Relaxed structures: amorphous As20Si7Se58.4S14.6

A learned potential made each cell by melting and quenching, and set its density. DFT then relaxed only the atoms.

A cell of the glass (As16S12Se47Si6), relaxed in r2SCAN-D3:
81
Lattice="13.5399 0 0 0 13.5399 0 0 0 13.5399" pbc="T T T"
Se 11.823 9.659 0.144
As 10.326 2.428 0.239
S 5.838 11.685 0.332
Se 9.501 9.675 0.406
As 6.568 1.353 0.562
Si 3.921 12.045 0.817
S 3.279 0.609 0.986
Se 13.529 13.005 1.907
Se 9.148 12.374 2.649
Si 2.148 13.29 2.556
Se 7.496 2.059 2.699
Se 6.939 9.243 2.678
As 9.272 9.997 2.796
Se 0.725 9.141 2.851
S 3.247 11.5 2.861
As 6.131 4.016 2.987
Se 8.071 5.472 3.118
Se 12.287 7.913 3.083
Se 11.674 2.112 3.974
S 1.487 2.868 3.976
Si 7.086 7.351 3.951
As 13.36 6.006 4.082
Se 4.88 6.858 4.369
Se 2.419 0.922 4.505
Se 12.427 0.062 4.879
As 9.052 12.97 5.006
Se 11.253 5.484 5.142
Se 5.594 3.269 5.224
As 1.343 9.176 5.17
Se 6.648 13.126 5.401
S 1.07 7.037 5.719
Se 1.054 3.709 5.905
Se 5.226 10.205 5.853
As 11.902 3.363 6.047
Se 8.102 7.784 5.985
Se 9.128 10.792 6.019
S 12.941 10.092 6.07
As 5.145 5.388 6.251
Se 9.336 2.83 6.578
Se 2.338 12.017 6.803
Se 7.497 5.721 6.893
Se 13.362 0.767 6.986
As 6.956 11.381 7.014
S 4.39 8.998 7.527
Si 0.419 11.091 7.637
S 3.654 1.517 8.036
Si 3.262 10.607 8.353
Se 12.516 12.701 8.461
Se 10.849 7.437 8.576
Se 9.481 2.014 8.693
Se 8.248 13.441 8.886
Se 12.223 4.354 8.978
Se 1.328 9.828 9.323
S 10.571 10.577 9.392
As 12.985 6.616 9.463
Se 7.606 8.612 9.543
S 4.509 11.868 9.542
S 5.635 4.16 9.602
As 2.94 13.53 9.602
As 0.445 2.883 9.744
Si 3.951 2.86 9.663
Se 2.274 4.426 9.855
As 9.833 8.635 10.399
Se 9.499 12.212 10.454
Se 8.866 4.5 10.964
As 6.96 2.93 11.07
Se 4.469 8.851 11.186
Se 3.99 1.337 11.345
Se 6.627 9.562 11.551
Se 12.676 6.479 11.828
Se 4.059 6.604 11.817
Se 11.61 1.608 11.911
Se 0.093 2.809 12.126
Se 12.336 11.504 12.291
Se 0.853 7.954 12.561
Se 2.345 11.094 12.945
Se 8.657 0.876 12.961
As 0.648 12.801 13.112
Se 5.978 3.57 13.17
Se 9.46 4.606 13.187
S 2.54 6.836 13.405

A cell of the glass (As16S12Se47Si5), relaxed in r2SCAN-D3:
80
Lattice="13.4929 0 0 0 13.4929 0 0 0 13.4929" pbc="T T T"
Se 6.485 4.756 0.145
S 8.915 10.915 0.312
Se 9.739 6.269 0.528
As 2.395 9.044 0.906
Se 1.39 3.791 1.209
Si 0.794 6.008 1.264
As 11.326 7.919 1.251
As 9.91 12.505 1.646
S 11.99 11.6 1.764
S 2.594 6.959 1.885
As 6.663 1.796 2.43
Se 3.678 10.249 2.532
Se 12.56 6.396 2.695
Se 9.992 8.868 3
Se 4.455 2.61 3.082
Se 6.421 7.213 3.071
S 11.093 1.959 3.299
Se 9.719 3.713 3.291
S 6.649 13.212 3.36
Se 3.248 0.603 3.6
Se 11.633 10.467 3.628
Se 1.842 11.148 3.7
Se 7.713 3.022 4.244
Se 4.942 6.036 4.376
Si 5.09 13.382 4.794
As 1.283 8.052 5.141
Se 12.981 13.355 5.197
As 10.885 1.032 5.38
Se 8.195 6.921 5.389
As 0.463 2.081 5.588
Se 4.979 11.24 5.581
Se 1.5 5.792 5.947
As 2.638 11.229 6.058
Se 12.624 8.355 6.301
As 3.766 2.868 6.389
As 6.05 6.628 6.399
Se 5.526 1.228 6.586
As 12.67 6.006 6.785
Se 2.753 8.95 6.812
Se 11.94 2.627 6.887
Se 9.127 3.846 7.387
Se 9.416 6.112 7.389
As 10.35 11.116 7.398
Se 1.866 1.82 7.49
Se 6.519 4.722 7.938
Se 8.109 11.842 7.967
S 9.973 9.101 8.332
Se 4.378 3.921 8.47
S 0.004 11.925 8.531
As 7.745 9.523 8.554
Se 12.81 6.598 9.109
S 3.188 11.987 9.168
As 11.407 12.436 9.308
S 4.528 10.546 9.875
Se 8.17 1.321 10.033
Se 3.962 7.105 10.068
Se 5.951 0.653 10.195
Se 12.023 4.627 10.199
Si 1.31 11.715 10.188
Se 8.577 3.519 10.846
S 1.97 4.258 10.869
Si 3.436 9.084 11.05
Se 1.218 9.601 11.042
Se 7.415 9.69 10.969
Se 11.165 10.911 11.108
Se 7.453 7.364 11.227
Se 9.654 6.722 11.718
Se 0.849 13.378 11.674
Si 0.122 4.669 11.822
As 3.335 5.681 11.995
As 9.249 12.155 11.958
Se 4.892 3.873 12.102
Se 5.893 12.994 12.292
S 0.204 6.619 12.766
S 4.225 8.969 13.055
Se 8.177 3.198 13.153
Se 10.286 0.456 13.267
Se 4.164 0.544 13.442
Se 12.989 3.165 13.434
Se 2.284 12.646 13.404

A cell of the glass (As16S11Se46Si6), relaxed in r2SCAN-D3:
79
Lattice="13.4264 0 0 0 13.4264 0 0 0 13.4264" pbc="T T T"
Se 3.195 5.404 0.28
Se 9.071 11.779 0.308
S 8.444 4.355 0.549
Se 5.387 10.849 0.538
Se 5.561 8.461 0.569
Se 9.056 6.522 0.78
Se 1.564 6.812 1.129
Se 3.073 3.336 1.409
Se 11.835 13.277 1.798
Se 5.35 0.972 2.152
S 0.934 10.573 2.238
Se 12.635 9.212 2.408
As 5.232 3.359 2.463
Se 10.63 6.329 2.501
As 0.516 0.523 2.765
Se 12.978 2.69 3.108
Se 2.451 7.565 3.203
Se 8.3 9.097 3.275
Se 8.788 2.376 3.499
Si 9.155 7.137 4.071
As 0.23 7.695 4.055
Se 3.559 11.348 4.148
Si 1.288 11.055 4.299
Se 1.174 3.873 4.364
As 5.828 0.835 4.535
Se 7.5 5.639 4.523
Se 10.058 0.907 4.842
Se 5.049 3.085 4.897
As 3.522 0.14 5.031
Se 0.092 12.828 5.027
As 9.204 4.041 5.155
Se 7.365 9.608 5.388
Se 0.753 9.317 5.72
Se 13.214 4.918 5.92
Se 10.472 7.549 5.908
Si 9.237 9.318 6.678
Se 10.724 11.004 6.81
Si 9.011 1.166 6.868
S 8.086 3.075 6.947
S 4.075 13.141 7.203
Se 4.804 9.217 7.521
S 7.689 13.045 7.52
Se 12.768 3.489 7.743
Se 5.186 6.948 7.909
As 2.336 0.871 8.034
S 10.627 0.789 8.212
As 7.589 6.706 8.328
Se 0.585 12.699 8.538
As 9.567 12.244 8.566
Se 8.275 8.971 8.732
As 1.321 4.294 8.861
Se 3.252 9.751 9.19
Se 0.914 6.625 9.29
As 5.228 1.637 9.978
Se 4.957 4.115 10.02
Se 0.106 9.891 10.084
S 3.062 1.023 10.178
Se 8.344 2.661 10.607
S 7.858 6.315 10.583
As 0.719 12.13 10.895
As 11.798 3.149 10.989
Si 6.959 4.454 11.009
As 4.781 10.35 10.986
Se 0.875 3.553 11.173
Se 11.268 5.5 11.211
Se 10.426 9.155 11.34
Se 11.899 12.811 11.421
As 0.15 6.092 11.51
Se 8.501 12.84 11.689
Se 4.734 8.077 11.811
Se 12.732 8.883 12.041
S 5.387 1.194 12.187
As 7.606 1.448 12.59
Se 3.416 11.251 12.793
Se 8.9 9.55 13.045
S 11.414 2.525 13.106
Si 12.555 0.685 13.209
S 6.579 4.542 13.16
Se 1.301 0.905 13.257

A cell of the glass (As16S12Se47Si5), relaxed in r2SCAN-D3:
80
Lattice="13.4929 0 0 0 13.4929 0 0 0 13.4929" pbc="T T T"
S 6.321 8.606 0.17
As 3.746 10.768 0.247
As 1.294 2.743 0.3
Se 0.961 7.66 0.259
Se 6.198 10.854 0.355
Se 6.431 1.654 0.488
As 10.7 4.82 0.721
As 3.149 7.389 1.228
Se 3.499 13.027 1.284
S 9.406 3.011 1.502
Se 9.86 6.683 1.92
S 12.512 4.612 2.074
Se 11.568 10.715 2.2
Se 3.33 9.57 2.278
Se 11.141 13.022 2.311
Se 2.485 2.571 2.419
As 8.752 12.553 2.464
As 12.185 6.728 2.809
Se 1.751 12.399 2.756
Se 0.765 1.125 3.014
Se 1.568 6.91 3.436
Se 7.864 0.808 3.935
Se 8.752 10.985 4.295
S 5.286 12.048 4.502
Se 2.745 5.314 4.733
Se 5.834 8.482 4.77
Se 6.477 5.2 5.013
Se 11.916 6.39 5.209
Se 10.977 8.466 5.296
Se 12.734 10.179 5.385
As 7.353 12.579 5.492
Se 8.62 4.322 5.593
Se 0.374 2.648 5.747
Se 2.443 10.451 5.664
As 3.023 7.304 6.019
Se 4.795 10.464 5.951
As 3.533 1.555 6.066
Se 11.595 2.328 6.053
As 11.295 11.887 6.345
Si 6.306 7.008 6.448
Se 5.835 1.843 6.774
Se 3.319 3.586 7.372
S 8.15 7.322 7.462
Se 1.124 7.426 7.507
Se 0.988 4.011 7.675
Si 8.648 5.245 7.675
S 10.171 10.522 7.803
Se 3.116 13.471 7.83
Se 4.606 6.858 7.908
As 1.518 9.761 7.89
Se 12.945 12.835 7.878
Se 9.309 0.517 7.96
As 11.621 1.291 8.28
Se 10.77 5.104 8.511
As 5.348 0.357 8.675
S 7.319 4.208 9.007
Si 9.556 12.043 9.152
Se 3.464 9.658 9.369
Se 7.656 11.301 10.139
Se 2.801 11.613 10.435
Se 4.735 1.788 10.517
S 10.002 5.819 10.496
Se 0.013 9.07 10.544
As 1.883 3.977 10.698
Si 8.477 4.365 10.798
S 10.801 12.367 10.837
Se 0.529 1.955 10.95
Se 13.471 5.47 11.04
S 9.092 2.405 11.431
As 1.481 7.295 11.459
Se 0.769 10.939 11.644
Se 5.823 0.37 12.123
As 8.933 11.91 12.112
Se 4.517 8.066 12.526
Se 1.829 0.724 12.581
Se 7.407 5.068 12.671
S 2.838 4.059 12.753
S 9.46 9.783 12.823
Si 8.175 2.977 13.278
Se 11.54 10.089 13.437

A cell of the glass (As16S12Se47Si6), relaxed in r2SCAN-D3:
81
Lattice="13.5399 0 0 0 13.5399 0 0 0 13.5399" pbc="T T T"
S 1.188 4.048 0.082
Se 1.472 0.641 0.241
Se 0.505 10.83 0.254
Se 8.761 3.66 0.453
Se 6.823 6.196 0.538
S 9.651 1.703 0.926
As 3.174 6.208 1.233
As 7.013 8.563 1.37
S 3.35 8.433 1.472
As 0.93 3.673 2.344
Se 4.018 2.148 2.387
Se 4.994 0.042 2.741
Se 12.71 8.398 2.786
Se 5.793 3.658 2.902
Se 12.126 4.042 2.873
Se 5.088 8.426 2.859
Se 1.764 5.731 3.182
Se 11.749 1.759 3.38
Se 10.782 9.511 3.465
Se 11.716 11.645 3.507
Se 8.255 5.359 3.639
Se 1.568 12.532 3.897
Se 0.468 8.931 4.685
As 4.61 0.216 5.097
Se 1.45 0.941 5.209
Se 7.338 8.763 5.164
As 13.459 11.238 5.164
As 6.095 3.555 5.3
Si 8.326 6.693 5.389
Se 5.35 11.449 5.368
Se 12.666 1.291 5.476
As 10.907 4.823 5.747
S 3.873 3.771 5.825
Se 9.001 11.886 5.788
Se 6.608 1.257 5.879
S 10.365 7.015 5.936
Se 13.212 5.168 6.384
Se 3.883 7.598 6.368
Si 6.083 7.87 6.883
Se 6.957 11.714 7.005
S 11.494 10.11 7.141
S 7.215 6.099 7.169
Se 9.974 13.449 7.156
Se 2.644 10.892 7.51
Si 3.825 3.504 7.925
Se 10.288 3.977 8.013
Si 3.639 8.945 8.222
Se 13.43 12.791 8.326
Si 12.477 4.354 8.374
Se 12.905 8.989 8.43
S 2.48 5.039 8.514
As 11.308 11.889 8.542
Se 3.192 1.389 8.595
Se 5.854 9.036 8.839
S 0.005 2.604 8.924
S 5.686 3.636 8.989
As 1.074 10.541 9.292
Se 6.453 0.163 9.874
Si 4.955 1.859 9.946
Se 2.356 8.377 9.954
Se 13.075 5.703 10.133
As 1.285 4.016 10.179
Se 8.324 6.131 10.629
Se 9.665 0.164 11.007
Se 3.232 12.323 11.412
Se 11.499 3.169 11.756
Se 10.995 10.681 11.8
As 7.566 0.982 11.854
Se 6.195 6.202 11.9
Se 4.419 2.497 12.062
As 0.917 12.528 12.117
Se 9.892 6.684 12.172
As 7.688 11.016 12.201
Se 12.743 9.331 12.508
As 11.063 1.065 12.799
Se 5.907 9.649 13.13
As 3.817 0.366 13.159
Se 1.32 6.212 13.236
S 6.984 12.872 13.301
As 10.812 4.772 13.423
S 9.482 10.51 13.483

A cell of the glass (As16S11Se47Si6), relaxed in r2SCAN-D3:
80
Lattice="13.4872 0 0 0 13.4872 0 0 0 13.4872" pbc="T T T"
Se 3.02 13.085 0.249
Se 0.751 3.925 0.324
Se 1.544 9.959 0.673
Se 10.687 3.152 0.754
Se 8.49 6.812 0.979
As 12.663 9.632 1.152
Se 2.804 6.612 1.306
As 5.705 8.447 1.427
S 8.375 0.848 1.898
As 12.647 3.458 2.112
Si 2.445 8.662 2.31
Se 12.986 1.072 2.411
S 12.201 11.469 2.413
Si 9.281 2.675 2.501
As 4.048 13.27 2.524
Se 7.817 8.306 2.607
Se 4.913 1.95 2.767
S 4.292 9.57 2.875
Se 7.723 4.239 3.006
S 2.997 5.442 3.182
Se 6.022 12.151 3.276
As 0.778 5.969 3.593
As 6.947 0.868 3.677
Se 1.161 1.322 4.118
Se 1.087 8.409 4.089
Se 11.291 6.306 4.223
As 11.354 10.41 4.208
Se 2.299 12.814 4.177
S 10.331 2.535 4.346
Se 9.054 11.303 4.326
As 9.121 4.314 5.139
S 0.838 5.058 5.648
As 12.196 12.316 5.652
Se 5.665 4.005 5.775
Se 5.454 9.253 5.992
Si 12.288 5.634 6.051
Se 7.62 2.878 6.512
Se 4.461 7.179 6.511
S 9.62 8.784 6.462
Si 9.224 10.899 6.567
Se 0.464 10.957 6.662
As 3.269 1.786 6.986
S 11.381 3.896 6.977
Se 5.136 0.272 7.287
S 10.685 12.226 7.337
Se 4.28 3.856 7.644
Se 12.662 7.201 7.728
S 7.525 11.356 7.748
S 2.869 7.688 7.95
As 6.712 9.25 8.037
Si 10.568 7.927 8.195
Se 9.201 6.18 8.786
Se 6.497 1.187 8.949
Se 0.28 11.819 8.858
Se 2.084 1.594 9.101
As 11.064 4.674 9.101
Se 2.308 12.785 9.45
Se 11.685 1.324 9.62
Se 5.715 6.325 9.658
Se 5.089 10.024 9.651
Se 10.628 9.588 9.771
Se 9.825 2.716 9.883
As 3.948 7.92 9.945
Se 1.236 4.894 10.438
Se 0.878 8.838 10.406
Se 6.349 13.193 10.799
Si 12.267 9.024 11.261
Se 13.017 1.491 11.572
As 12.973 3.876 11.782
As 1.081 6.887 11.854
Se 6.294 6.4 11.953
Se 6.986 3.03 12.291
Se 12.169 7.057 12.403
Se 9.027 8.28 12.515
Se 12.003 10.831 12.65
As 5.924 0.937 12.806
Se 3.588 1.676 12.909
Se 5.283 4.553 12.975
Se 6.147 10.307 13.365
Se 8.482 10.344 13.375
